Relaxed surfaces of SnHg2S4 (P-42m)

Miller indices refer to the conventional cell with roughly a = 5.7 Å, c = 5.6 Å. A slab's termination, or an adsorbate's site, needn't be the most stable one. Unless it was free, the lattice is the bulk crystal's, which may come from another functional.

A (001) slab (6 Hg, 12 S and 3 Sn atoms), relaxed in r2SCAN+rVV10:
21
Lattice="5.7736 0 0 0 5.7736 0 0 0 30.4201" pbc="T T F"
Hg 0 2.887 8.169
S 4.229 1.156 8.35
S 1.545 4.618 8.35
Sn 0 0 9.79
S 1.466 1.529 10.978
S 4.308 4.244 10.978
Hg 2.887 0 12.445
Hg 0 2.887 12.588
S 4.249 1.474 14.052
S 1.525 4.299 14.052
Sn 0 0 15.21
S 1.474 1.525 16.368
S 4.299 4.249 16.368
Hg 2.887 0 17.832
Hg 0 2.887 17.975
S 4.244 1.466 19.442
S 1.529 4.308 19.442
Sn 0 0 20.63
S 1.156 1.545 22.07
S 4.618 4.229 22.07
Hg 2.887 0 22.251

A (001) slab (6 Hg, 12 S and 3 Sn atoms), relaxed in r2SCAN+rVV10 with the first 7 atoms held:
21
Lattice="5.7736 0 0 0 5.7736 0 0 0 29.2662" pbc="T T F"
Sn 0 0 12.52
S 1.501 1.501 13.674
S 4.272 4.272 13.674
Hg 2.887 0 15.21
Hg 0 2.887 15.21
S 4.272 1.501 16.746
S 1.501 4.272 16.746
Sn 0 0 6.889
S 1.451 1.451 8.262
S 4.322 4.322 8.262
Hg 2.887 0 9.822
Hg 0 2.887 9.822
S 4.275 1.498 11.355
S 1.498 4.275 11.355
Sn 0 0 17.901
S 1.443 1.443 19.149
S 4.331 4.331 19.149
Hg 2.887 0 20.709
Hg 0 2.887 20.709
S 3.625 2.149 22.082
S 2.149 3.625 22.082

A (112) slab (20 Hg, 40 S and 10 Sn atoms), relaxed in r2SCAN+rVV10 with the first 22 atoms held:
70
Lattice="9.7782 0 0 0 16.3301 0 0 0 25.5112" pbc="T T F"
Hg 2.736 2.041 11.632
Hg 2.736 6.124 11.632
Hg 2.736 10.206 11.632
Hg 2.736 14.289 11.632
S 5.285 2.123 11.792
S 5.285 6.042 11.792
S 5.285 10.288 11.792
S 5.285 14.207 11.792
S 8.328 0 12.551
S 8.191 4.083 12.641
S 8.328 8.165 12.551
S 8.191 12.248 12.641
Sn 5.92 0 12.756
Sn 5.92 8.165 12.756
Hg 9.105 2.041 13.879
Hg 9.105 6.124 13.879
Hg 9.105 10.206 13.879
Hg 9.105 14.289 13.879
S 1.876 1.959 14.038
S 1.876 6.206 14.038
S 1.876 10.125 14.038
S 1.876 14.371 14.038
S 1.859 7.519 6.61
S 1.859 15.684 6.61
S 3.377 2.835 7.482
S 3.377 11 7.482
S 5.288 3.487 7.855
S 5.288 11.652 7.855
Hg 0.217 6.782 8.107
Hg 0.217 14.947 8.107
Sn 3.213 0.482 8.238
S 5.475 7.867 8.202
Sn 3.213 8.647 8.238
S 5.475 16.032 8.202
S 8.873 2.069 9.18
S 8.873 10.235 9.18
Hg 5.399 5.479 9.312
Hg 5.399 13.644 9.312
S 8.304 6.039 9.548
S 8.304 14.204 9.548
Hg 6.518 1.605 9.578
Hg 6.518 9.77 9.578
S 1.951 0.054 10.297
S 1.916 4.146 10.319
S 1.951 8.219 10.297
S 1.916 12.312 10.319
Sn 9.273 4.011 10.474
Sn 9.273 12.176 10.474
S 4.922 3.881 14.721
S 4.922 12.046 14.721
S 4.784 8.006 14.894
S 4.784 16.171 14.894
Sn 2.529 4.07 15.02
Sn 2.529 12.235 15.02
Hg 6.195 1.585 15.683
Hg 6.26 5.585 15.684
Hg 6.195 9.75 15.683
Hg 6.26 13.75 15.684
S 8.247 2.586 16.286
S 8.336 6.526 16.322
S 8.247 10.751 16.286
S 8.336 14.691 16.322
S 1.923 4.113 17.319
S 1.923 12.278 17.319
Hg 1.598 6.438 17.382
Hg 1.598 14.603 17.382
S 1.321 0.563 17.517
S 1.321 8.728 17.517
Sn 8.645 0.523 17.875
Sn 8.645 8.688 17.875
